Relaxed surfaces of Eu2PI (R-3m)

Miller indices refer to the conventional cell with roughly a = 4.4 Å, c = 23.1 Å. A slab's termination, or an adsorbate's site, needn't be the most stable one. Unless it was free, the lattice is the bulk crystal's, which may come from another functional.

A (10-14) slab (8 Eu, 4 I and 4 P atoms, net moment 56 μB), relaxed in r2SCAN+rVV10:
16
Lattice="4.3543 0 0 0 9.0722 0 0 0 25.294" pbc="T T F"
I 2.177 2.417 7.784
Eu 0 5.058 7.859
P 2.177 6.926 7.99
Eu 0 8.89 8.181
Eu 2.177 7.113 10.9
I 0 4.517 11.08
P 0 9.068 11.093
Eu 2.177 1.946 11.257
Eu 0 0.144 14.037
P 2.177 2.094 14.201
I 2.177 6.645 14.214
Eu 0 4.05 14.394
Eu 2.177 2.272 17.113
P 0 4.236 17.304
Eu 2.177 6.104 17.435
I 0 8.746 17.51

A (0001) slab (8 Eu, 4 I and 4 P atoms, net moment 56 μB), relaxed in r2SCAN+rVV10:
16
Lattice="4.3543 0 0 0 7.5419 0 0 0 30.5629" pbc="T T F"
I 0 0.07 7.806
Eu 2.177 6.386 9.943
Eu 0 2.426 10.048
P 0 5.027 11.432
P 2.177 1.259 11.571
Eu 2.177 3.814 12.981
Eu 0 7.502 13.049
I 0 2.53 15.257
I 2.177 6.269 15.306
Eu 2.177 1.297 17.514
Eu 0 4.985 17.582
P 0 7.54 18.992
P 2.177 3.772 19.131
Eu 2.177 6.373 20.515
Eu 0 2.413 20.62
I 2.177 1.187 22.757

A (01-12) slab (6 Eu, 3 I and 3 P atoms, net moment 42 μB), relaxed in r2SCAN+rVV10:
12
Lattice="4.3543 0 0 0 7.9589 0 0 0 25.9558" pbc="T T F"
Eu 0 5.667 7.952
I 0 2.795 9.348
P 2.177 6.69 9.409
Eu 0 7.83 11.031
Eu 2.177 4.486 11.316
I 2.177 1.597 12.978
P 0 5.577 12.978
Eu 2.177 6.668 14.639
Eu 0 3.324 14.925
P 2.177 4.463 16.547
I 0 0.4 16.608
Eu 0 5.486 18.004

A (01-11) slab (18 Eu, 9 I and 9 P atoms, net moment 126 μB), relaxed in r2SCAN+rVV10 with the first 15 atoms held:
36
Lattice="4.3543 0 0 -2.1772 22.9661 0 0 0 28.3556" pbc="T T F"
Eu 0 0.665 11.946
I 2.177 10.554 12.318
Eu 0 20.443 12.69
P 0 6.623 12.938
Eu 2.177 15.77 13.186
I 2.177 2.693 13.558
Eu 0 12.582 13.93
P 2.177 21.728 14.178
Eu 2.177 7.908 14.426
I 0 17.797 14.798
Eu 0 4.72 15.17
P 2.177 13.866 15.418
Eu 2.177 0.046 15.666
I 0 9.935 16.038
Eu 2.177 19.824 16.409
Eu 0 5.922 7.979
I 0 11.348 8.66
P 2.177 7.166 9.232
Eu 2.177 21.041 9.213
I 0 3.302 9.793
Eu 2.177 13.177 10.305
P 0 22.299 10.469
Eu 0 8.612 10.609
I 2.177 18.433 11.048
Eu 2.177 5.299 11.462
P 0 14.424 11.77
P 2.177 6.086 16.645
Eu 0 15.201 16.9
I 0 2.062 17.312
Eu 2.177 11.955 17.625
P 0 21.157 17.885
Eu 0 7.275 18.016
I 2.177 17.17 18.577
P 0 13.255 19.115
Eu 2.177 22.411 19.15
Eu 2.177 14.529 20.378

A (10-17) slab (10 Eu, 5 I and 5 P atoms, net moment 70 μB), relaxed in r2SCAN+rVV10 with the first 7 atoms held:
20
Lattice="4.3543 0 0 -2.1772 11.5951 0 0 0 26.8398" pbc="T T F"
I 0 7.377 11.742
Eu 2.177 4.948 12.642
P 0 3.01 12.97
Eu 2.177 1.072 13.298
I 2.177 10.239 14.198
Eu 0 7.81 15.098
P 2.177 5.872 15.426
Eu 0 10.767 7.781
P 2.177 8.853 8.115
Eu 0 7.007 8.505
I 2.177 4.49 9.149
Eu 0 2.111 10.188
P 2.177 0.165 10.506
Eu 2.177 9.833 10.877
Eu 0 3.931 15.841
I 2.177 1.474 16.677
Eu 2.177 10.607 17.495
P 0 8.775 17.802
Eu 2.177 6.784 18.227
I 0 4.51 19.09

A (1 0 -1 10) slab (12 Eu, 6 I and 6 P atoms, net moment 84 μB), relaxed in r2SCAN+rVV10:
24
Lattice="4.3543 0 0 0 14.6638 0 0 0 26.4661" pbc="T T F"
Eu 0 8.503 7.862
P 2.177 6.69 8.444
I 0 13.886 8.387
Eu 0 4.9 9.119
Eu 2.177 11.873 9.723
I 2.177 2.596 10.224
P 0 9.952 10.361
Eu 2.177 8.12 11.017
Eu 0 0.333 11.546
I 0 5.84 12.255
P 2.177 13.169 12.328
Eu 0 11.341 12.982
Eu 2.177 3.558 13.484
P 0 1.73 14.138
I 2.177 9.059 14.211
Eu 2.177 14.566 14.92
Eu 0 6.778 15.449
P 2.177 4.947 16.105
I 0 12.303 16.242
Eu 0 3.026 16.743
Eu 2.177 9.999 17.347
P 0 8.209 18.022
I 2.177 1.013 18.08
Eu 2.177 6.396 18.605
